Relaxed structures from a DFT study of an N vacancy near the interface of Si3N4 on Si(001)

They can include metastable forms and reference structures, such as a clean host or a free molecule. Learned potentials proposed many of the starting structures, and made any amorphous part.

A periodic cell (H18N71Si163, charge -1), relaxed in r2SCAN:
252
Lattice="11.5491 0 0 0 11.5491 0 0.5542 0.4135 28.1478" pbc="T T T"
N 11.395 5.02 0.092
H 7.514 6.949 0.16
H 0.099 5.985 0.277
N 4.022 4.008 0.492
N 6.656 10.833 0.483
N 4.125 0.196 0.613
Si 9.82 0.369 0.798
Si 9.72 8.513 0.829
Si 7.199 9.203 0.851
Si 9.899 4.567 0.972
Si 2.47 3.486 1.151
Si 5.622 3.934 1.241
Si 2.822 7.722 1.303
Si 2.513 11.498 1.26
Si 5.253 7.954 1.401
Si 5.529 11.508 1.617
Si 9.917 2.359 2.193
Si 2.086 5.691 2.334
Si 9.727 6.444 2.313
Si 5.86 5.958 2.512
Si 9.579 10.145 2.458
Si 5.919 2.046 2.636
Si 2.116 9.608 2.579
Si 2.229 1.819 2.701
Si 5.635 9.665 3.013
Si 8 2.184 3.737
Si 0.135 6.082 3.667
Si 7.862 6.104 3.748
Si 0.156 2.166 3.778
Si 11.609 9.919 3.755
Si 3.933 5.812 3.869
Si 7.777 9.886 3.949
Si 4.077 1.993 4.096
Si 3.745 9.75 4.258
Si 0.14 4.142 5.091
Si 7.912 4.124 5.101
Si 0.133 7.951 5.122
Si 0.143 0.246 5.196
Si 7.879 0.292 5.245
Si 7.837 7.922 5.233
Si 3.998 3.988 5.317
Si 3.903 7.714 5.332
Si 3.967 0.15 5.502
Si 5.995 4.055 6.546
Si 9.801 4.086 6.515
Si 9.788 7.884 6.548
Si 9.796 0.213 6.61
Si 2.012 4.067 6.566
Si 1.974 7.858 6.616
Si 5.907 7.857 6.585
Si 1.982 0.234 6.703
Si 5.985 0.206 6.681
Si 9.799 2.179 7.919
Si 5.946 5.951 7.95
Si 9.79 5.973 7.935
Si 9.79 9.791 7.948
Si 2.014 2.185 7.99
Si 5.954 2.169 7.97
Si 2.011 5.954 7.971
Si 2.042 9.785 7.971
Si 5.951 9.77 7.965
Si 3.989 2.176 9.289
Si 7.89 2.166 9.307
Si 3.984 5.969 9.275
Si 7.865 5.961 9.307
Si 4 9.786 9.297
Si 7.866 9.753 9.332
Si 11.668 2.174 9.357
Si 11.679 5.947 9.35
Si 11.697 9.761 9.353
Si 4.005 0.199 10.582
Si 7.879 0.197 10.595
Si 11.704 0.192 10.625
Si 3.984 4.085 10.676
Si 7.866 4.077 10.71
Si 7.858 7.83 10.734
Si 4 7.856 10.69
Si 11.699 4.076 10.752
Si 11.709 7.833 10.751
Si 2.097 0.212 11.949
Si 5.938 0.23 11.913
Si 5.902 4.091 12.037
Si 9.786 11.679 11.963
Si 2.103 4.087 12.095
Si 9.78 4.075 12.094
Si 2.109 7.835 12.116
Si 5.905 7.832 12.093
Si 9.78 7.789 12.109
Si 2.144 2.107 13.347
Si 5.878 2.131 13.307
Si 9.799 2.061 13.269
Si 9.788 9.763 13.35
Si 2.073 9.86 13.32
Si 5.97 9.874 13.265
Si 2.14 5.933 13.597
Si 5.878 5.913 13.555
Si 9.794 5.919 13.594
Si 7.847 2.018 14.529
Si 11.729 2.017 14.588
Si 4.045 10.016 14.564
Si 7.855 9.738 14.668
Si 11.709 9.771 14.701
Si 4.026 2.19 14.787
Si 7.805 5.839 14.92
Si 11.764 5.914 14.979
Si 4.027 5.922 15.111
Si 7.847 11.714 15.92
Si 4.132 8.214 15.965
Si 11.649 11.713 16.009
Si 4.02 0.271 16.117
Si 7.877 3.733 16.083
Si 11.735 3.78 16.097
Si 7.776 7.863 16.135
Si 11.856 7.966 16.228
Si 4.011 3.797 16.573
H 9.633 9.77 17.115
Si 9.691 0.657 17.273
Si 9.816 3.135 17.277
Si 9.759 8.28 17.277
Si 2.374 8.658 17.392
Si 6.03 11.69 17.389
Si 2.003 11.765 17.386
Si 5.918 8.52 17.46
Si 6.186 3.205 17.653
Si 1.833 3.288 17.731
N 6.076 10.121 18.179
N 2.126 10.227 18.249
N 6.275 1.536 18.46
N 1.649 1.615 18.468
N 2.792 7.402 18.535
N 5.671 7.355 18.723
H 6.416 6.669 18.813
N 9.841 3.964 18.87
H 11.609 7.145 18.894
H 6.81 10.082 18.898
N 6.685 4.31 18.958
N 1.373 4.493 18.95
N 4.055 5.074 19.443
Si 4.204 6.808 19.403
N 11.155 9.847 19.431
Si 9.944 11.104 19.375
Si 1.38 7.301 19.534
Si 9.847 8.656 19.58
Si 8.264 4.02 19.675
Si 11.368 4.202 19.763
Si 1.268 10.124 19.789
Si 0.807 1.326 20.036
N 8.757 10.012 20.064
N 10.693 0.823 20.191
Si 6.443 1.665 20.222
Si 5.413 4.292 20.208
Si 2.51 4.868 20.275
H 10.072 1.603 20.374
N 1.664 8.705 20.532
N 7.881 2.556 20.592
N 5.159 2.7 20.735
N 0.539 2.874 20.652
N 1.778 6.308 20.815
N 1.626 11.513 20.803
N 9.296 7.679 20.923
H 4.036 10.258 20.86
N 8.438 4.969 21.102
H 6.073 8.61 21.113
N 4.189 7.16 21.176
N 10.989 5.004 21.273
N 6.047 0.559 21.528
Si 2.61 7.707 21.522
Si 8.353 9.147 21.537
H 6.575 5.776 21.637
N 5.82 5.105 21.675
Si 9.634 6.092 21.673
N 6.63 9.211 21.719
N 3.136 4.362 21.826
N 4.022 10.395 21.872
Si 11.286 3.419 22.046
Si 8.368 3.496 21.993
Si 4.95 1.791 22.2
Si 4.326 5.7 22.229
Si 2.69 11.467 22.236
Si 5.73 10.572 22.3
N 3.232 1.564 22.388
N 9.838 2.657 22.375
H 11.611 8.71 22.444
H 11.011 11.515 22.794
Si 2.557 3.096 22.856
N 11.336 7.89 22.974
N 2.439 8.068 23.099
N 9.024 9.457 23.112
N 0.873 3.018 23.217
N 9.338 6.344 23.4
N 8.056 3.711 23.698
Si 9.857 8.021 23.788
N 2.116 10.835 23.8
N 10.9 11.457 23.806
N 5.507 2.041 23.871
Si 9.175 2.316 23.92
N 4.261 5.927 23.931
Si 1.129 7.415 23.907
N 8.289 0.842 23.997
N 6.042 10.857 24
N 1.4 5.776 24.085
H 4.448 7.925 24.233
Si 9.256 10.899 24.191
Si 2.688 9.242 24.303
N 3.117 3.521 24.404
Si 6.632 0.855 24.498
H 0.634 5.263 24.513
Si 8.428 5.251 24.455
N 4.319 8.839 24.656
Si 0.491 2.742 24.847
Si 2.862 5.207 24.761
N 7.091 6.214 24.846
Si 0.802 11.523 24.769
Si 5.545 5.622 25.039
N 10.346 2.503 25.066
Si 4.499 2.79 25.112
N 1.402 8.445 25.284
Si 5.632 9.723 25.253
N 1.334 1.466 25.525
N 10.11 8.421 25.48
N 5.253 4.139 25.848
N 7.066 8.847 25.816
N 11.98 4.085 25.903
N 9.119 4.819 26.003
Si 8.744 9.405 26.074
N 11.832 10.719 26.139
Si 11.645 9.021 26.222
N 6.609 0.955 26.285
N 3.965 1.686 26.328
Si 10.339 3.691 26.267
Si 6.859 7.2 26.32
N 2.839 5.379 26.5
N 5.283 6.562 26.548
N 4.841 10.499 26.552
Si 2.333 1.701 26.938
Si 5.009 0.543 27.05
Si 4.472 5.147 27.096
H 4.226 9.883 27.068
Si 1.439 4.586 27.163
Si 7.884 0.59 27.383
H 7.013 3.477 27.392
N 8.017 6.783 27.484
N 9.356 1.17 27.623
Si 8.595 5.192 27.633
H 10.321 3.272 27.665
N 8.992 9.395 27.785
Si 12.063 11.003 27.821
N 2.09 3.181 27.92
H 2.903 8.334 28.049
N 11.721 9.187 28
N 2.068 11.857 27.973
N 7.308 4.143 28.099

A periodic cell (H18N71Si163, charge +1), relaxed in r2SCAN:
252
Lattice="11.5491 0 0 0 11.5491 0 0.5542 0.4135 28.1478" pbc="T T T"
N 11.416 5.041 0.08
Si 7.278 9.169 0.275
N 6.736 10.824 0.428
N 4.06 4.007 0.483
H 0.272 5.888 0.46
N 4.171 0.198 0.587
Si 9.799 0.443 0.774
Si 9.925 4.575 0.933
Si 2.515 3.468 1.136
Si 5.66 3.963 1.22
Si 3.001 7.735 1.245
Si 10.205 8.194 1.21
Si 2.558 11.503 1.238
N 8.693 8.958 1.274
Si 5.46 7.973 1.405
Si 5.605 11.507 1.553
Si 9.923 2.388 2.205
Si 2.244 5.692 2.321
Si 9.255 10.263 2.384
Si 5.987 5.956 2.499
Si 2.166 9.578 2.512
Si 5.972 2.049 2.582
Si 9.96 6.233 2.552
Si 2.267 1.806 2.687
Si 5.672 9.708 2.985
Si 11.547 9.716 3.59
Si 0.184 2.115 3.75
Si 8.01 2.211 3.745
Si 0.361 5.958 3.79
Si 7.94 6.099 3.812
Si 4.057 5.815 3.876
Si 4.129 1.983 4.06
Si 7.719 9.942 4.107
Si 3.772 9.725 4.226
Si 11.623 0.136 5.076
Si 7.951 4.117 5.146
Si 0.165 7.883 5.141
Si 0.229 4.027 5.152
Si 7.847 0.365 5.307
Si 4.065 3.967 5.304
Si 3.948 7.709 5.333
Si 7.869 7.921 5.285
Si 3.98 0.138 5.466
Si 9.851 4.062 6.533
Si 1.956 0.167 6.614
Si 9.799 0.182 6.6
Si 2.093 4.014 6.589
Si 6.027 4.045 6.575
Si 2.018 7.842 6.622
Si 5.926 7.851 6.617
Si 9.823 7.862 6.579
Si 5.955 0.215 6.72
Si 9.824 2.151 7.923
Si 2.022 2.112 7.962
Si 5.954 2.167 8.005
Si 2.034 5.926 7.967
Si 5.959 5.942 7.972
Si 9.814 5.949 7.954
Si 2.055 9.771 7.963
Si 5.962 9.769 7.986
Si 9.805 9.777 7.962
Si 3.981 2.14 9.298
Si 7.906 2.145 9.315
Si 7.88 5.949 9.319
Si 3.993 5.958 9.287
Si 7.878 9.743 9.345
Si 4.004 9.78 9.305
Si 11.69 2.153 9.355
Si 11.704 5.935 9.356
Si 11.715 9.755 9.357
Si 4.01 0.182 10.603
Si 7.887 0.185 10.609
Si 11.713 0.18 10.634
Si 3.971 4.066 10.674
Si 7.872 4.062 10.714
Si 3.998 7.848 10.697
Si 7.864 7.821 10.742
Si 11.709 4.061 10.751
Si 11.718 7.826 10.753
Si 5.943 0.221 11.926
Si 2.099 0.206 11.964
Si 5.896 4.078 12.031
Si 9.793 11.673 11.973
Si 2.1 4.082 12.104
Si 9.786 4.069 12.094
Si 2.109 7.833 12.125
Si 5.904 7.828 12.095
Si 9.786 7.786 12.111
Si 5.869 2.127 13.312
Si 9.797 2.06 13.272
Si 2.066 9.856 13.331
Si 5.964 9.867 13.276
Si 2.138 2.105 13.357
Si 9.783 9.758 13.359
Si 2.131 5.933 13.603
Si 5.866 5.908 13.55
Si 9.791 5.917 13.593
Si 7.84 2.023 14.527
Si 11.72 2.022 14.596
Si 4.036 10.018 14.574
Si 7.846 9.736 14.676
Si 11.7 9.775 14.71
Si 4.016 2.194 14.794
Si 7.795 5.843 14.913
Si 11.755 5.92 14.984
Si 4.016 5.927 15.115
Si 7.829 11.72 15.916
Si 4.111 8.219 15.979
Si 11.633 11.72 16.016
Si 3.998 0.277 16.123
Si 7.857 3.744 16.078
Si 11.714 3.79 16.1
Si 7.75 7.862 16.142
Si 11.839 7.972 16.235
Si 3.987 3.81 16.573
H 9.612 9.778 17.104
Si 9.669 0.674 17.266
Si 9.791 3.15 17.278
Si 9.737 8.288 17.272
Si 2.348 8.677 17.402
Si 6.01 11.703 17.383
Si 1.979 11.781 17.399
Si 5.894 8.532 17.474
Si 6.159 3.228 17.643
Si 1.805 3.304 17.736
N 6.06 10.138 18.178
N 2.098 10.244 18.265
N 6.251 1.558 18.447
N 1.619 1.633 18.477
N 2.757 7.43 18.555
H 6.376 6.687 18.835
N 5.641 7.386 18.757
N 9.807 3.985 18.874
H 11.569 7.167 18.9
H 6.799 10.101 18.893
N 6.651 4.336 18.952
N 1.34 4.513 18.952
Si 4.165 6.842 19.422
N 11.117 9.873 19.432
Si 9.908 11.131 19.367
N 4.017 5.108 19.456
Si 1.339 7.323 19.543
Si 9.816 8.681 19.57
Si 8.227 4.049 19.67
Si 11.333 4.229 19.763
Si 1.226 10.142 19.796
Si 0.764 1.351 20.038
N 8.717 10.037 20.049
N 10.649 0.852 20.192
Si 6.401 1.692 20.202
Si 5.378 4.32 20.201
Si 2.47 4.889 20.278
H 10.026 1.636 20.35
N 7.835 2.584 20.594
N 1.612 8.725 20.551
N 5.11 2.725 20.714
N 0.506 2.902 20.66
N 1.728 6.323 20.824
N 1.57 11.534 20.815
N 9.258 7.71 20.921
H 3.928 10.228 20.87
N 8.398 4.999 21.103
H 6.024 8.625 21.079
N 4.133 7.187 21.205
N 10.95 5.036 21.278
N 5.987 0.579 21.498
Si 2.545 7.719 21.542
Si 8.295 9.169 21.502
H 6.535 5.794 21.646
N 5.78 5.122 21.68
Si 9.593 6.126 21.666
N 6.573 9.23 21.689
N 3.092 4.386 21.839
N 3.952 10.406 21.875
Si 8.327 3.522 21.984
Si 11.252 3.452 22.046
Si 4.895 1.814 22.168
Si 4.285 5.721 22.227
Si 2.629 11.489 22.239
Si 5.665 10.593 22.252
N 3.182 1.582 22.395
N 9.804 2.691 22.373
H 11.543 8.799 22.551
H 11.01 11.512 22.809
Si 2.513 3.117 22.858
N 11.246 7.963 23.046
N 2.344 8.074 23.124
N 8.95 9.501 23.096
N 0.828 3.042 23.23
N 9.299 6.389 23.403
N 8.024 3.737 23.7
N 5.466 2.076 23.839
Si 9.751 8.075 23.819
N 2.038 10.855 23.817
N 10.848 11.48 23.817
N 8.235 0.888 23.934
Si 9.14 2.355 23.907
N 4.217 5.949 23.94
Si 1.04 7.425 23.937
N 5.962 10.888 23.955
N 1.338 5.792 24.123
Si 9.183 10.961 24.097
H 4.334 7.941 24.252
Si 2.583 9.262 24.309
Si 6.578 0.878 24.442
N 3.071 3.539 24.416
Si 8.403 5.274 24.427
H 0.585 5.261 24.546
N 4.201 8.855 24.677
Si 2.824 5.23 24.76
N 7.047 6.215 24.776
Si 0.738 11.535 24.8
Si 12.005 2.752 24.855
Si 5.518 5.615 25.011
N 10.301 2.528 25.074
Si 4.466 2.805 25.087
Si 5.532 9.747 25.184
N 1.285 8.47 25.313
N 1.289 1.472 25.546
N 9.941 8.54 25.572
N 6.96 8.844 25.641
N 5.244 4.137 25.835
N 11.96 4.076 25.938
N 9.135 4.901 25.984
Si 8.515 9.625 26.016
N 6.608 0.955 26.236
Si 6.848 7.226 26.217
N 11.753 10.752 26.195
N 3.954 1.688 26.305
Si 10.306 3.725 26.261
Si 11.54 9.061 26.252
N 2.844 5.397 26.505
N 4.844 10.509 26.548
N 5.323 6.553 26.565
Si 2.33 1.707 26.924
Si 5.021 0.56 27.014
H 8.962 7.416 26.987
H 4.166 9.927 27.022
Si 4.483 5.147 27.086
Si 1.456 4.587 27.16
Si 7.932 0.537 27.26
H 6.983 3.731 27.269
N 8.116 6.984 27.377
N 9.363 1.206 27.584
Si 8.609 5.334 27.599
H 10.25 3.367 27.686
N 2.117 3.185 27.916
Si 12.054 11.047 27.858
N 7.304 4.323 28.034
H 3.088 8.297 27.983
N 2.071 11.865 27.976
N 11.711 9.198 28.054

A periodic cell (H18N71Si163, charge +1), relaxed in r2SCAN:
252
Lattice="11.5491 0 0 0 11.5491 0 0.5542 0.4135 28.1478" pbc="T T T"
N 8.338 8.693 0.018
N 11.392 5.018 0.087
H 7.251 6.719 0.15
Si 6.609 9.059 0.068
N 6.591 10.728 0.106
H 0.144 5.963 0.298
N 4.028 3.923 0.475
N 4.182 0.249 0.564
Si 9.792 0.411 0.789
Si 9.924 4.576 0.995
Si 9.781 8.486 1.054
Si 2.471 3.442 1.156
Si 5.637 3.888 1.201
Si 2.579 11.518 1.233
Si 2.832 7.736 1.313
Si 5.677 11.49 1.405
Si 5.234 7.889 1.52
Si 9.965 2.359 2.196
Si 2.144 5.673 2.334
Si 9.798 6.4 2.402
Si 6.033 1.99 2.545
Si 5.927 5.87 2.523
Si 9.682 10.232 2.534
Si 2.2 9.644 2.578
Si 2.275 1.795 2.712
Si 5.766 9.733 2.913
Si 8.057 2.18 3.725
Si 0.217 6.063 3.714
Si 0.205 2.153 3.782
Si 7.909 6.07 3.799
Si 0.147 9.9 3.793
Si 3.982 5.797 3.877
Si 4.175 1.959 4.032
Si 7.858 9.864 3.969
Si 3.884 9.753 4.208
Si 0.2 4.112 5.111
Si 7.95 4.089 5.127
Si 0.188 0.243 5.208
Si 7.91 0.289 5.233
Si 0.19 7.936 5.152
Si 4.072 3.947 5.29
Si 3.979 7.722 5.315
Si 7.873 7.907 5.262
Si 4.038 0.148 5.477
Si 9.849 4.072 6.524
Si 9.826 0.194 6.607
Si 2.085 4.043 6.557
Si 6.037 4.043 6.564
Si 5.948 7.849 6.611
Si 2.047 7.86 6.613
Si 9.832 7.873 6.565
Si 2.045 0.224 6.683
Si 6.03 0.201 6.69
Si 9.826 2.163 7.923
Si 9.827 5.96 7.943
Si 2.061 2.169 7.987
Si 5.99 2.16 7.986
Si 2.071 5.943 7.957
Si 5.981 5.94 7.966
Si 2.086 9.785 7.97
Si 5.984 9.77 7.979
Si 9.819 9.783 7.958
Si 4.022 2.166 9.303
Si 7.921 2.16 9.322
Si 11.704 2.162 9.349
Si 11.727 5.942 9.338
Si 4.019 5.963 9.29
Si 7.9 5.956 9.318
Si 7.895 9.749 9.345
Si 0.184 9.758 9.35
Si 4.03 9.785 9.309
Si 4.023 0.194 10.599
Si 7.897 0.192 10.607
Si 11.725 0.185 10.627
Si 4.006 4.08 10.688
Si 7.888 4.075 10.721
Si 11.726 4.071 10.743
Si 7.879 7.827 10.743
Si 11.736 7.828 10.745
Si 4.021 7.854 10.7
Si 5.954 0.228 11.926
Si 2.109 0.209 11.961
Si 5.92 4.092 12.048
Si 9.805 11.676 11.967
Si 2.116 4.086 12.102
Si 9.806 4.078 12.094
Si 2.123 7.837 12.123
Si 5.922 7.834 12.101
Si 9.804 7.79 12.108
Si 5.883 2.131 13.315
Si 9.81 2.063 13.267
Si 2.072 9.859 13.333
Si 5.976 9.873 13.28
Si 2.145 2.106 13.355
Si 9.797 9.762 13.357
Si 2.14 5.938 13.605
Si 5.883 5.919 13.563
Si 9.806 5.925 13.595
Si 7.855 2.021 14.526
Si 11.728 2.021 14.597
Si 4.044 10.019 14.575
Si 7.862 9.737 14.679
Si 11.706 9.78 14.72
Si 4.023 2.192 14.791
Si 7.812 5.851 14.92
Si 11.762 5.929 14.992
Si 4.024 5.931 15.116
Si 7.846 11.719 15.92
Si 4.112 8.222 15.984
Si 11.637 11.725 16.029
Si 4.005 0.277 16.125
Si 7.866 3.745 16.072
Si 11.715 3.791 16.096
Si 7.763 7.867 16.153
Si 11.831 7.98 16.255
Si 3.989 3.809 16.566
H 9.601 9.79 17.142
Si 9.674 0.674 17.289
Si 9.794 3.149 17.276
Si 9.73 8.301 17.318
Si 2.348 8.681 17.407
Si 6.021 11.699 17.377
Si 1.988 11.785 17.408
Si 5.899 8.532 17.475
Si 6.161 3.224 17.628
Si 1.806 3.309 17.73
N 6.071 10.137 18.183
N 2.104 10.246 18.275
N 6.267 1.554 18.437
N 1.631 1.642 18.487
N 2.759 7.441 18.569
H 6.371 6.673 18.818
N 5.649 7.387 18.764
N 9.805 3.995 18.868
N 6.641 4.34 18.934
N 1.333 4.529 18.937
H 11.572 7.184 18.917
H 6.811 10.105 18.896
N 4.011 5.107 19.446
Si 4.17 6.84 19.421
Si 9.92 11.155 19.411
N 11.123 9.887 19.45
Si 8.22 4.064 19.649
Si 1.342 7.335 19.558
Si 9.813 8.715 19.625
Si 11.329 4.246 19.752
Si 1.234 10.145 19.803
Si 0.783 1.367 20.05
N 10.67 0.876 20.221
Si 6.403 1.683 20.189
Si 5.366 4.304 20.179
N 8.748 10.079 20.152
Si 2.46 4.891 20.264
H 10.048 1.66 20.382
N 7.815 2.609 20.588
N 1.618 8.732 20.579
N 5.094 2.705 20.682
N 0.512 2.927 20.658
N 1.732 6.327 20.832
N 1.581 11.532 20.818
H 3.963 10.21 20.888
N 9.299 7.758 20.999
H 6.146 8.68 21.003
N 8.382 5.037 21.073
N 4.143 7.168 21.205
N 10.943 5.06 21.269
N 5.975 0.557 21.48
H 6.497 5.797 21.606
Si 2.563 7.716 21.551
Si 8.347 9.212 21.625
N 5.773 5.092 21.672
Si 9.584 6.139 21.662
N 6.615 9.212 21.736
N 3.076 4.364 21.817
N 3.973 10.383 21.896
Si 11.242 3.478 22.037
Si 8.292 3.567 21.964
Si 4.869 1.79 22.126
Si 4.269 5.689 22.207
Si 2.635 11.462 22.238
Si 5.69 10.57 22.263
N 3.16 1.564 22.363
N 9.777 2.756 22.354
H 11.58 8.771 22.519
Si 2.487 3.092 22.826
H 10.928 11.533 22.858
N 11.303 7.991 23.103
N 2.41 8.056 23.146
N 0.806 3.027 23.22
N 8.931 9.496 23.284
N 9.275 6.402 23.401
N 7.977 3.775 23.68
N 8.217 0.911 23.849
N 5.431 2.035 23.788
Si 9.795 8.064 23.837
N 2.083 10.822 23.825
Si 9.102 2.372 23.866
N 4.187 5.911 23.921
N 10.849 11.478 23.874
Si 1.096 7.429 23.97
N 6.042 10.834 23.976
N 1.319 5.779 24.12
H 4.463 7.948 24.191
Si 2.672 9.238 24.332
Si 9.179 11.023 24.338
Si 6.585 0.891 24.403
N 3.052 3.503 24.379
Si 8.369 5.3 24.41
H 0.547 5.266 24.531
Si 2.788 5.176 24.745
N 4.319 8.813 24.703
Si 11.977 2.709 24.84
N 6.995 6.265 24.825
Si 0.768 11.503 24.795
N 10.264 2.492 25.041
Si 4.441 2.759 25.043
Si 5.462 5.567 24.99
Si 5.575 9.789 25.252
N 1.415 8.431 25.364
N 1.282 1.452 25.543
N 10.116 8.291 25.614
N 5.227 4.087 25.796
N 11.924 4.032 25.931
N 9.119 4.891 25.939
N 6.611 1.008 26.155
Si 10.274 3.688 26.217
N 11.835 10.697 26.184
N 3.935 1.687 26.291
Si 6.671 7.095 26.313
N 7.018 8.828 26.253
Si 11.675 9.017 26.313
N 2.798 5.306 26.488
N 4.814 10.553 26.542
N 5.178 6.472 26.58
Si 8.797 8.415 26.646
Si 2.317 1.683 26.93
Si 8.072 11.906 26.947
Si 5.071 0.62 26.995
H 4.087 10.016 26.995
Si 4.416 5.017 27.071
Si 1.404 4.538 27.169
H 7.066 3.501 27.345
N 8.067 6.818 27.355
H 10.086 3.286 27.611
Si 8.663 5.146 27.587
N 9.242 1.186 27.732
N 2.069 3.15 27.938
Si 12.046 11.041 27.86
N 7.282 4.243 28.007
H 3.017 8.34 28.028
N 2.083 11.844 27.981
N 11.657 9.209 28.08
